Relaxed structures from a DFT study of the reaction GaCl3(g) → GaCl2* + Cl* (dissociative adsorption) at two neighbouring atoms of a step's edge (bare Si and bare Si) on otherwise H-covered Si(001)-2×1 with unrebonded SB steps

They can include metastable forms and reference structures, such as a clean host or a free molecule. Learned potentials proposed many of the starting structures, and made any amorphous part.

A slab (Cl3GaH98Si204), relaxed in r2SCAN+rVV10 with the first 128 atoms held:
306
Lattice="15.3748 0 0 0 30.7495 0 0 0 27.5" pbc="T T F"
H 1.922 0.789 6
H 5.766 0.789 6
H 9.609 0.789 6
H 13.453 0.789 6
H 1.922 3.055 6
H 5.766 3.055 6
H 9.609 3.055 6
H 13.453 3.055 6
H 1.922 4.633 6
H 5.766 4.633 6
H 9.609 4.633 6
H 13.453 4.633 6
H 1.922 6.899 6
H 5.766 6.899 6
H 9.609 6.899 6
H 13.453 6.899 6
H 1.922 8.476 6
H 5.766 8.476 6
H 9.609 8.476 6
H 13.453 8.476 6
H 1.922 10.742 6
H 5.766 10.742 6
H 9.609 10.742 6
H 13.453 10.742 6
H 1.922 12.32 6
H 5.766 12.32 6
H 9.609 12.32 6
H 13.453 12.32 6
H 1.922 14.586 6
H 5.766 14.586 6
H 9.609 14.586 6
H 13.453 14.586 6
H 1.922 16.164 6
H 5.766 16.164 6
H 9.609 16.164 6
H 13.453 16.164 6
H 1.922 18.43 6
H 5.766 18.43 6
H 9.609 18.43 6
H 13.453 18.43 6
H 1.922 20.007 6
H 5.766 20.007 6
H 9.609 20.007 6
H 13.453 20.007 6
H 1.922 22.273 6
H 5.766 22.273 6
H 9.609 22.273 6
H 13.453 22.273 6
H 1.922 23.851 6
H 5.766 23.851 6
H 9.609 23.851 6
H 13.453 23.851 6
H 1.922 26.117 6
H 5.766 26.117 6
H 9.609 26.117 6
H 13.453 26.117 6
H 1.922 27.695 6
H 5.766 27.695 6
H 9.609 27.695 6
H 13.453 27.695 6
H 1.922 29.961 6
H 5.766 29.961 6
H 9.609 29.961 6
H 13.453 29.961 6
Si 1.922 1.922 6.968
Si 5.766 1.922 6.968
Si 9.609 1.922 6.968
Si 13.453 1.922 6.968
Si 1.922 5.766 6.968
Si 5.766 5.766 6.968
Si 9.609 5.766 6.968
Si 13.453 5.766 6.968
Si 1.922 9.609 6.968
Si 5.766 9.609 6.968
Si 9.609 9.609 6.968
Si 13.453 9.609 6.968
Si 1.922 13.453 6.968
Si 5.766 13.453 6.968
Si 9.609 13.453 6.968
Si 13.453 13.453 6.968
Si 1.922 17.297 6.968
Si 5.766 17.297 6.968
Si 9.609 17.297 6.968
Si 13.453 17.297 6.968
Si 1.922 21.14 6.968
Si 5.766 21.14 6.968
Si 9.609 21.14 6.968
Si 13.453 21.14 6.968
Si 1.922 24.984 6.968
Si 5.766 24.984 6.968
Si 9.609 24.984 6.968
Si 13.453 24.984 6.968
Si 1.922 28.828 6.968
Si 5.766 28.828 6.968
Si 9.609 28.828 6.968
Si 13.453 28.828 6.968
Si 0 1.922 8.327
Si 3.844 1.922 8.327
Si 7.687 1.922 8.327
Si 11.531 1.922 8.327
Si 0 5.766 8.327
Si 3.844 5.766 8.327
Si 7.687 5.766 8.327
Si 11.531 5.766 8.327
Si 0 9.609 8.327
Si 3.844 9.609 8.327
Si 7.687 9.609 8.327
Si 11.531 9.609 8.327
Si 0 13.453 8.327
Si 3.844 13.453 8.327
Si 7.687 13.453 8.327
Si 11.531 13.453 8.327
Si 0 17.297 8.327
Si 3.844 17.297 8.327
Si 7.687 17.297 8.327
Si 11.531 17.297 8.327
Si 0 21.14 8.327
Si 3.844 21.14 8.327
Si 7.687 21.14 8.327
Si 11.531 21.14 8.327
Si 0 24.984 8.327
Si 3.844 24.984 8.327
Si 7.687 24.984 8.327
Si 11.531 24.984 8.327
Si 0 28.828 8.327
Si 3.844 28.828 8.327
Si 7.687 28.828 8.327
Si 11.531 28.828 8.327
Si 0.001 0.001 9.624
Si 3.844 0.001 9.624
Si 7.688 0.001 9.624
Si 11.532 0.001 9.624
Si 0.021 7.681 9.612
Si 3.853 7.685 9.625
Si 7.695 7.686 9.626
Si 11.534 7.684 9.622
Si 0.007 3.841 9.741
Si 3.842 3.841 9.741
Si 7.689 3.841 9.741
Si 11.536 3.84 9.739
Si 3.865 11.514 9.725
Si 7.678 11.516 9.726
Si 11.538 11.514 9.727
Si 15.355 11.52 9.72
Si 3.853 15.371 9.688
Si 7.663 15.369 9.687
Si 11.556 15.37 9.69
Si 15.332 15.36 9.707
Si 3.871 19.221 9.679
Si 7.644 19.224 9.674
Si 11.566 19.222 9.676
Si 15.343 19.221 9.677
Si 3.862 23.067 9.685
Si 7.665 23.067 9.685
Si 11.552 23.067 9.685
Si 15.355 23.066 9.685
Si 3.86 26.924 9.713
Si 7.67 26.924 9.713
Si 11.549 26.924 9.713
Si 15.358 26.924 9.713
Si 1.922 0.02 10.932
Si 5.766 0.005 10.932
Si 9.61 0.02 10.931
Si 13.454 0.002 10.932
Si 1.933 7.664 10.932
Si 5.774 7.677 10.934
Si 9.616 7.67 10.938
Si 13.474 7.651 10.898
Si 9.603 19.25 10.929
Si 1.91 15.325 11
Si 9.612 15.351 10.987
Si 1.918 19.219 10.954
Si 1.921 23.11 10.994
Si 9.609 23.123 10.989
Si 9.609 27.001 11.048
Si 5.763 3.834 11.142
Si 9.615 3.832 11.138
Si 13.461 3.829 11.141
Si 1.921 11.44 11.06
Si 9.605 11.444 11.092
Si 5.759 15.395 11.101
Si 5.756 19.232 11.118
Si 13.457 19.223 11.113
Si 5.763 23.059 11.097
Si 13.454 23.054 11.097
Si 5.764 26.922 11.138
Si 13.454 26.92 11.138
Si 1.922 26.994 11.051
Si 1.925 3.84 11.151
Si 5.777 11.505 11.159
Si 13.445 11.51 11.15
Si 13.423 15.344 11.155
Si 9.597 17.328 12.232
Si 13.483 9.469 12.349
Si 1.904 13.38 12.343
Si 9.622 13.418 12.35
Si 1.913 17.287 12.27
Si 1.919 21.152 12.267
Si 9.607 21.171 12.261
Si 1.921 25.056 12.334
Si 9.609 25.066 12.329
Si 1.923 1.829 12.416
Si 5.766 1.823 12.41
Si 9.611 1.829 12.414
Si 13.455 1.82 12.41
Si 5.766 5.845 12.398
Si 9.62 5.836 12.394
Si 13.471 5.843 12.39
Si 1.93 5.851 12.414
Si 1.933 9.481 12.405
Si 5.787 9.483 12.429
Si 9.621 9.473 12.439
Si 1.923 28.949 12.399
Si 5.766 28.935 12.408
Si 13.454 28.933 12.409
Si 9.61 28.951 12.399
Si 5.739 13.486 12.504
Si 5.749 17.313 12.513
Si 13.456 17.303 12.508
Si 13.452 21.146 12.517
Si 5.761 21.154 12.52
Si 5.764 24.962 12.494
Si 13.454 24.959 12.492
Si 13.396 13.418 12.599
Si 0.001 1.208 13.629
Si 3.846 1.209 13.629
Si 7.688 1.212 13.627
Si 11.533 1.21 13.627
Si 7.696 6.422 13.608
Si 11.548 6.443 13.599
Si 0.005 6.468 13.621
Si 3.854 6.466 13.627
Si 7.7 8.82 13.648
Si 11.59 8.842 13.569
Si 0.003 8.878 13.612
Si 3.854 8.879 13.63
Si 0.002 29.546 13.624
Si 3.844 29.547 13.624
Si 7.688 29.55 13.624
Si 11.531 29.548 13.624
Si 7.757 13.665 13.731
Si 7.789 17.378 13.724
Si 11.413 17.366 13.699
Si 0.063 13.467 13.804
Si 3.751 13.484 13.788
Si 0.102 17.301 13.764
Si 3.723 17.303 13.763
Si 0.108 21.143 13.76
Si 3.729 21.144 13.761
Si 7.796 21.181 13.754
Si 11.419 21.171 13.754
Si 0.07 24.96 13.767
Si 3.771 24.96 13.769
Si 7.758 24.983 13.763
Si 11.461 24.978 13.763
Si 11.366 13.476 13.934
H 0.086 26.177 14.638
H 3.753 26.178 14.639
H 7.773 26.211 14.62
H 11.447 26.204 14.622
H 0.126 12.261 14.688
H 3.746 12.265 14.655
H 3.849 1.738 15.025
H 7.685 1.741 15.023
H 11.536 1.74 15.023
H 15.372 1.737 15.025
H 3.857 5.933 15.021
H 7.693 5.883 15
H 11.555 5.929 15
H 15.371 5.938 15.017
H 11.731 9.34 14.953
H 3.841 9.405 15.026
H 15.354 9.418 15.003
Si 0.703 15.394 15.007
Si 3.116 15.398 15.007
Si 8.407 15.53 15.011
Si 10.818 15.521 14.989
Si 0.712 19.223 14.98
Si 3.12 19.225 14.981
Si 8.405 19.271 14.968
Si 10.81 19.254 14.962
Si 0.713 23.053 14.996
Si 3.125 23.054 14.997
Si 8.404 23.084 14.995
Si 10.815 23.078 14.994
H 0.009 29.015 15.019
H 3.836 29.017 15.019
H 7.696 29.021 15.019
H 11.523 29.019 15.019
H 7.68 9.243 15.072
Cl 7.902 12.017 15.086
Ga 10.496 12.187 15.856
H 11.42 15.66 16.338
H 0.17 15.423 16.4
H 3.654 15.417 16.398
H 7.797 15.513 16.368
H 0.175 19.223 16.373
H 3.658 19.221 16.373
H 7.861 19.239 16.357
H 11.357 19.219 16.35
H 0.176 23.032 16.388
H 3.661 23.032 16.389
H 11.353 23.048 16.385
H 7.865 23.052 16.386
Cl 10.359 10.24 16.782
Cl 10.043 13.496 17.542

A slab (Cl3GaH98Si204), relaxed in r2SCAN+rVV10 with the first 128 atoms held:
306
Lattice="15.3748 0 0 0 30.7495 0 0 0 27.5" pbc="T T F"
H 1.922 0.789 6
H 5.766 0.789 6
H 9.609 0.789 6
H 13.453 0.789 6
H 1.922 3.055 6
H 5.766 3.055 6
H 9.609 3.055 6
H 13.453 3.055 6
H 1.922 4.633 6
H 5.766 4.633 6
H 9.609 4.633 6
H 13.453 4.633 6
H 1.922 6.899 6
H 5.766 6.899 6
H 9.609 6.899 6
H 13.453 6.899 6
H 1.922 8.476 6
H 5.766 8.476 6
H 9.609 8.476 6
H 13.453 8.476 6
H 1.922 10.742 6
H 5.766 10.742 6
H 9.609 10.742 6
H 13.453 10.742 6
H 1.922 12.32 6
H 5.766 12.32 6
H 9.609 12.32 6
H 13.453 12.32 6
H 1.922 14.586 6
H 5.766 14.586 6
H 9.609 14.586 6
H 13.453 14.586 6
H 1.922 16.164 6
H 5.766 16.164 6
H 9.609 16.164 6
H 13.453 16.164 6
H 1.922 18.43 6
H 5.766 18.43 6
H 9.609 18.43 6
H 13.453 18.43 6
H 1.922 20.007 6
H 5.766 20.007 6
H 9.609 20.007 6
H 13.453 20.007 6
H 1.922 22.273 6
H 5.766 22.273 6
H 9.609 22.273 6
H 13.453 22.273 6
H 1.922 23.851 6
H 5.766 23.851 6
H 9.609 23.851 6
H 13.453 23.851 6
H 1.922 26.117 6
H 5.766 26.117 6
H 9.609 26.117 6
H 13.453 26.117 6
H 1.922 27.695 6
H 5.766 27.695 6
H 9.609 27.695 6
H 13.453 27.695 6
H 1.922 29.961 6
H 5.766 29.961 6
H 9.609 29.961 6
H 13.453 29.961 6
Si 1.922 1.922 6.968
Si 5.766 1.922 6.968
Si 9.609 1.922 6.968
Si 13.453 1.922 6.968
Si 1.922 5.766 6.968
Si 5.766 5.766 6.968
Si 9.609 5.766 6.968
Si 13.453 5.766 6.968
Si 1.922 9.609 6.968
Si 5.766 9.609 6.968
Si 9.609 9.609 6.968
Si 13.453 9.609 6.968
Si 1.922 13.453 6.968
Si 5.766 13.453 6.968
Si 9.609 13.453 6.968
Si 13.453 13.453 6.968
Si 1.922 17.297 6.968
Si 5.766 17.297 6.968
Si 9.609 17.297 6.968
Si 13.453 17.297 6.968
Si 1.922 21.14 6.968
Si 5.766 21.14 6.968
Si 9.609 21.14 6.968
Si 13.453 21.14 6.968
Si 1.922 24.984 6.968
Si 5.766 24.984 6.968
Si 9.609 24.984 6.968
Si 13.453 24.984 6.968
Si 1.922 28.828 6.968
Si 5.766 28.828 6.968
Si 9.609 28.828 6.968
Si 13.453 28.828 6.968
Si 0 1.922 8.327
Si 3.844 1.922 8.327
Si 7.687 1.922 8.327
Si 11.531 1.922 8.327
Si 0 5.766 8.327
Si 3.844 5.766 8.327
Si 7.687 5.766 8.327
Si 11.531 5.766 8.327
Si 0 9.609 8.327
Si 3.844 9.609 8.327
Si 7.687 9.609 8.327
Si 11.531 9.609 8.327
Si 0 13.453 8.327
Si 3.844 13.453 8.327
Si 7.687 13.453 8.327
Si 11.531 13.453 8.327
Si 0 17.297 8.327
Si 3.844 17.297 8.327
Si 7.687 17.297 8.327
Si 11.531 17.297 8.327
Si 0 21.14 8.327
Si 3.844 21.14 8.327
Si 7.687 21.14 8.327
Si 11.531 21.14 8.327
Si 0 24.984 8.327
Si 3.844 24.984 8.327
Si 7.687 24.984 8.327
Si 11.531 24.984 8.327
Si 0 28.828 8.327
Si 3.844 28.828 8.327
Si 7.687 28.828 8.327
Si 11.531 28.828 8.327
Si 0 0.002 9.624
Si 3.843 0.002 9.624
Si 7.688 0.001 9.624
Si 11.531 0.001 9.624
Si 0.002 7.686 9.626
Si 3.847 7.686 9.625
Si 7.685 7.685 9.625
Si 11.534 7.686 9.625
Si 0 3.844 9.747
Si 3.84 3.841 9.741
Si 7.689 3.843 9.745
Si 11.535 3.842 9.742
Si 3.865 11.511 9.718
Si 7.665 11.514 9.714
Si 11.544 11.512 9.721
Si 15.361 11.514 9.715
Si 3.858 15.38 9.67
Si 7.673 15.371 9.687
Si 11.549 15.367 9.695
Si 15.348 15.371 9.688
Si 3.876 19.219 9.682
Si 7.653 19.219 9.682
Si 11.567 19.219 9.681
Si 15.341 19.219 9.682
Si 3.863 23.066 9.686
Si 7.667 23.066 9.686
Si 11.552 23.065 9.686
Si 15.355 23.065 9.686
Si 3.861 26.924 9.714
Si 7.67 26.924 9.714
Si 11.549 26.924 9.714
Si 15.358 26.924 9.714
Si 1.922 0.021 10.932
Si 5.765 0.004 10.932
Si 9.61 0.018 10.932
Si 13.453 0.007 10.932
Si 1.925 7.669 10.931
Si 5.766 7.683 10.938
Si 9.61 7.656 10.929
Si 13.455 7.683 10.936
Si 1.924 15.342 10.979
Si 9.609 15.313 11.016
Si 1.921 19.221 10.955
Si 9.611 19.218 10.95
Si 1.922 23.111 10.995
Si 9.61 23.109 10.993
Si 5.761 3.835 11.142
Si 9.617 3.834 11.147
Si 1.925 11.446 11.053
Si 9.598 11.427 11.058
Si 13.455 11.517 11.143
Si 5.756 15.414 11.072
Si 13.449 15.375 11.114
Si 5.764 19.228 11.123
Si 13.454 19.216 11.126
Si 5.765 23.056 11.099
Si 13.454 23.051 11.1
Si 5.765 26.92 11.14
Si 13.454 26.919 11.14
Si 1.922 26.995 11.052
Si 9.61 26.994 11.051
Si 1.922 3.843 11.152
Si 13.452 3.846 11.154
Si 5.77 11.512 11.151
Si 1.928 13.404 12.309
Si 1.921 17.289 12.268
Si 9.613 17.289 12.268
Si 1.922 21.153 12.268
Si 9.61 21.151 12.267
Si 1.922 25.056 12.335
Si 9.61 25.055 12.332
Si 1.922 1.831 12.416
Si 5.765 1.823 12.41
Si 9.611 1.827 12.415
Si 13.453 1.826 12.412
Si 5.758 5.848 12.397
Si 9.619 5.842 12.408
Si 1.925 5.856 12.413
Si 13.455 5.865 12.418
Si 1.927 9.488 12.4
Si 5.777 9.494 12.433
Si 9.59 9.47 12.402
Si 13.47 9.506 12.413
Si 9.59 13.349 12.367
Si 1.922 28.95 12.399
Si 5.766 28.934 12.408
Si 9.609 28.948 12.4
Si 13.454 28.935 12.407
Si 5.734 13.516 12.452
Si 13.46 13.464 12.519
Si 5.76 17.306 12.517
Si 13.458 17.292 12.525
Si 5.764 21.149 12.522
Si 13.454 21.142 12.522
Si 5.765 24.959 12.496
Si 13.454 24.956 12.495
Si 0 1.211 13.629
Si 3.845 1.21 13.629
Si 7.687 1.211 13.627
Si 11.533 1.208 13.63
Si 7.686 6.426 13.606
Si 0.006 6.476 13.63
Si 3.847 6.472 13.628
Si 11.531 6.476 13.639
Si 7.691 8.822 13.642
Si 0.014 8.886 13.635
Si 3.844 8.885 13.632
Si 11.529 8.896 13.596
Si 0.001 29.549 13.624
Si 3.843 29.548 13.624
Si 7.688 29.548 13.624
Si 11.531 29.547 13.624
Si 7.698 13.576 13.74
Si 0.101 13.472 13.762
Si 3.768 13.49 13.757
Si 11.452 13.455 13.795
Si 0.114 17.289 13.767
Si 3.732 17.298 13.762
Si 7.796 17.334 13.751
Si 11.423 17.304 13.762
Si 0.111 21.137 13.762
Si 3.732 21.141 13.762
Si 11.421 21.142 13.76
Si 7.798 21.157 13.759
Si 0.071 24.956 13.769
Si 3.773 24.958 13.769
Si 7.76 24.967 13.767
Si 11.461 24.959 13.766
H 0.206 12.233 14.581
H 3.762 12.257 14.603
H 0.087 26.173 14.641
H 3.756 26.175 14.64
H 7.778 26.189 14.631
H 11.444 26.177 14.637
H 3.848 1.739 15.025
H 7.684 1.74 15.023
H 11.533 1.737 15.026
H 15.372 1.739 15.026
H 0.004 5.943 15.024
H 3.85 5.937 15.021
H 7.685 5.89 15
H 11.531 5.964 15.04
H 0.036 9.407 15.029
H 3.829 9.411 15.028
H 11.503 9.476 14.987
Cl 7.455 11.976 15.047
Si 0.72 15.377 15.003
Si 3.131 15.387 15
Si 8.396 15.437 14.995
Si 10.804 15.396 14.996
Si 0.719 19.215 14.98
Si 3.126 19.219 14.979
Si 8.405 19.243 14.979
Si 10.811 19.225 14.982
Si 0.716 23.049 14.997
Si 3.127 23.051 14.997
Si 8.405 23.063 14.997
Si 10.816 23.053 14.996
H 0.008 29.018 15.019
H 3.836 29.018 15.019
H 7.695 29.019 15.019
H 11.524 29.016 15.019
H 7.727 9.238 15.068
Ga 11.609 11.858 15.571
Cl 13.571 11.407 16.349
H 0.179 15.394 16.393
H 3.677 15.403 16.388
H 7.839 15.414 16.379
H 11.338 15.401 16.39
H 0.183 19.218 16.373
H 3.664 19.219 16.372
H 7.862 19.228 16.37
H 11.348 19.224 16.375
H 0.179 23.031 16.39
H 3.663 23.032 16.39
H 7.868 23.037 16.389
H 11.353 23.033 16.388
Cl 10.156 11.395 17.075
